Relaxed point defects in NbMnCo2 (P4/mmm)

Each is one defect in a periodic cell, named by the atoms that it adds and removes. Nearby atoms may have rearranged, and its site needn't be the most stable one. Unless it was free, the lattice is the bulk crystal's, which may come from another functional.

One Nb vacancy (Co32Mn16Nb15, net moment 95.3 μB), relaxed in r2SCAN:
63
Lattice="5.9891 5.9891 -5.9366 5.9891 -5.9891 -5.9366 -5.9891 -5.9891 -5.9366" pbc="T T T"
Co 4.483 -4.483 -16.275
Mn 5.983 -5.983 -14.881
Co 4.492 -4.492 -13.423
Nb 3.002 -5.978 -11.871
Nb 2.98 -2.98 -11.901
Nb 5.978 -3.002 -11.871
Co -1.484 -7.495 -10.357
Co 1.489 -7.499 -10.369
Co -1.467 -4.471 -10.375
Co 1.486 -4.484 -10.359
Co -1.478 -1.491 -10.358
Co 4.484 -1.486 -10.359
Co 7.499 -1.489 -10.369
Co 1.491 1.478 -10.358
Co 4.471 1.467 -10.375
Co 7.495 1.484 -10.357
Co 4.504 -4.504 -10.336
Co 1.495 -1.495 -10.331
Mn 0.006 -8.977 -8.91
Mn 0.006 -5.992 -8.915
Mn 2.985 -5.992 -8.916
Mn -0.002 -3.011 -8.915
Mn 3.003 -3.003 -8.913
Mn 5.992 -2.985 -8.916
Mn 3.011 0.002 -8.915
Mn 5.992 -0.006 -8.915
Mn 8.977 -0.006 -8.91
Co -1.475 -7.476 -7.454
Co 1.507 -7.48 -7.454
Co 4.458 -7.49 -7.459
Co -1.514 -4.519 -7.473
Co 1.507 -4.511 -7.463
Co 4.504 -4.504 -7.475
Co 7.49 -4.458 -7.459
Co -1.499 -1.499 -7.475
Co 1.498 -1.498 -7.484
Co 4.511 -1.507 -7.463
Co 7.48 -1.507 -7.454
Co 1.499 1.499 -7.475
Co 4.519 1.514 -7.473
Co 7.476 1.475 -7.454
Nb -3.179 -6.06 -6.008
Nb -0.002 -3.002 -5.953
Nb 3.002 0.002 -5.953
Nb 6.06 3.179 -6.008
Nb -0.02 -5.991 -5.942
Nb 3.096 -5.986 -5.939
Nb 5.986 -3.096 -5.939
Nb -2.987 -3.022 -5.939
Nb 2.996 -2.996 -5.946
Nb 0.004 -0.004 -5.936
Nb 5.991 0.02 -5.942
Nb 3.022 2.987 -5.939
Co 1.502 -1.502 -4.47
Co -1.489 -1.502 -4.4
Co 1.502 1.489 -4.4
Mn -2.997 -3 -2.978
Mn 0.028 -2.994 -2.97
Mn 2.994 -0.028 -2.97
Mn 3 2.997 -2.978
Mn 2.956 -2.956 -2.938
Mn 0.072 -0.072 -2.851
Co 0.005 -0.005 -0.007

One Mn vacancy (Co32Mn15Nb16, net moment 95.8 μB), relaxed in r2SCAN:
63
Lattice="5.9891 5.9891 -5.9366 5.9891 -5.9891 -5.9366 -5.9891 -5.9891 -5.9366" pbc="T T T"
Co 4.523 -4.526 -16.237
Mn 2.997 -6.018 -14.808
Co 4.538 -4.505 -13.464
Nb 0.006 -8.989 -11.87
Nb 0.007 -5.987 -11.87
Nb 3.02 -6.022 -11.902
Nb 0.002 -2.994 -11.873
Nb 2.995 -3.013 -11.876
Nb 5.994 -3.019 -11.873
Co -1.503 -7.489 -10.346
Co 1.498 -7.488 -10.339
Co -1.501 -4.486 -10.328
Co 1.499 -4.497 -10.34
Co 4.492 -4.497 -10.342
Co 1.463 -1.466 -10.3
Co 4.489 -1.503 -10.346
Co 7.492 -1.501 -10.328
Co -1.444 -1.444 -10.316
Co 1.479 1.479 -10.318
Co 4.49 1.498 -10.339
Co 7.481 1.499 -10.34
Mn 0.01 -8.954 -8.914
Mn -0.004 -5.996 -8.906
Mn 2.992 -5.988 -8.909
Mn -2.984 -2.984 -8.876
Mn -0.029 -2.992 -8.872
Mn 2.993 -3 -8.912
Mn 5.983 -2.999 -8.908
Co -0.027 -0.027 -8.894
Mn 3.024 0.01 -8.914
Mn 5.982 -0.004 -8.906
Mn 2.987 2.987 -8.909
Co -1.498 -7.496 -7.466
Co 1.495 -7.489 -7.471
Co -1.501 -4.525 -7.46
Co 1.49 -4.489 -7.484
Co 4.488 -4.49 -7.474
Co 1.484 -1.451 -7.527
Co 4.482 -1.498 -7.466
Co 7.453 -1.501 -7.46
Co 1.469 1.469 -7.519
Co 4.49 1.495 -7.471
Co 7.49 1.49 -7.484
Nb -2.962 -2.962 -5.973
Nb -0.033 -2.969 -5.966
Nb -0.049 -0.049 -5.988
Nb -3 -5.983 -5.934
Nb 0.002 -5.982 -5.933
Nb 2.995 -5.987 -5.936
Nb 2.976 -2.995 -5.94
Nb 2.97 0.005 -5.937
Nb 2.997 2.997 -5.936
Co -1.505 -1.505 -4.392
Co 1.492 -1.497 -4.405
Co 1.486 1.486 -4.412
Mn 0.001 -2.997 -2.972
Mn 2.989 -2.996 -2.975
Mn -0.003 -0.003 -2.978
Mn 2.99 -0.006 -2.972
Co -1.5 -1.5 -1.538
Co 1.499 -1.501 -1.538
Co 1.497 1.497 -1.544
Nb 0.002 0.002 -0.017

One Co vacancy (Co31Mn16Nb16, net moment 94.9 μB), relaxed in r2SCAN:
63
Lattice="5.9891 5.9891 -5.9366 5.9891 -5.9891 -5.9366 -5.9891 -5.9891 -5.9366" pbc="T T T"
Co 4.463 -4.492 -16.285
Mn 6.031 -3.037 -14.869
Mn 2.995 -5.988 -14.835
Mn 2.995 -2.995 -14.835
Co 4.499 -4.492 -13.409
Nb 2.998 -6 -11.873
Nb 2.998 -2.983 -11.873
Nb 5.987 -2.992 -11.86
Nb 5.978 -0.003 -11.873
Nb 8.995 -0.003 -11.873
Nb 0.032 -9.015 -11.835
Nb 0.032 0.032 -11.835
Nb 2.963 0.032 -11.835
Co -1.489 -7.494 -10.323
Co 1.497 -7.458 -10.348
Co -1.493 -4.492 -10.332
Co 1.497 -4.492 -10.341
Co 4.488 -4.492 -10.332
Co -1.489 -1.489 -10.323
Co 1.497 -1.526 -10.348
Co 4.484 -1.489 -10.323
Co 7.486 -1.493 -10.332
Co 4.52 1.497 -10.348
Co 7.486 1.497 -10.341
Mn -2.99 -5.994 -8.893
Mn 0.001 -5.989 -8.898
Mn 2.994 -5.989 -8.898
Mn -2.99 -2.99 -8.893
Mn 0.001 -2.994 -8.898
Mn 2.994 -2.994 -8.898
Mn 5.984 -2.99 -8.893
Mn 0.042 0.042 -8.932
Mn 2.952 0.042 -8.932
Mn 5.989 0.001 -8.898
Mn 2.952 2.952 -8.932
Mn 5.989 2.994 -8.898
Co -1.498 -7.486 -7.462
Co 1.497 -7.494 -7.472
Co -1.496 -4.492 -7.468
Co 1.497 -4.492 -7.462
Co 4.49 -4.492 -7.468
Co -1.498 -1.498 -7.462
Co 1.497 -1.49 -7.472
Co 4.493 -1.498 -7.462
Co 7.486 -1.496 -7.468
Co 4.485 1.497 -7.472
Co 7.486 1.497 -7.462
Co 1.497 1.497 -7.401
Nb -3.026 -3.026 -5.898
Nb -0.011 -2.992 -5.937
Nb 3.006 -2.992 -5.937
Nb -0.002 -0.002 -5.924
Nb 2.997 -0.002 -5.924
Nb 5.986 -0.011 -5.937
Nb 2.997 2.997 -5.924
Nb 5.986 3.006 -5.937
Co -1.505 -1.505 -4.386
Co 1.497 -1.501 -4.395
Co 1.497 1.497 -4.386
Mn -0.005 -0.005 -2.956
Co -1.496 -1.496 -1.525
Co 1.497 -1.499 -1.531
Co 1.497 1.497 -1.533
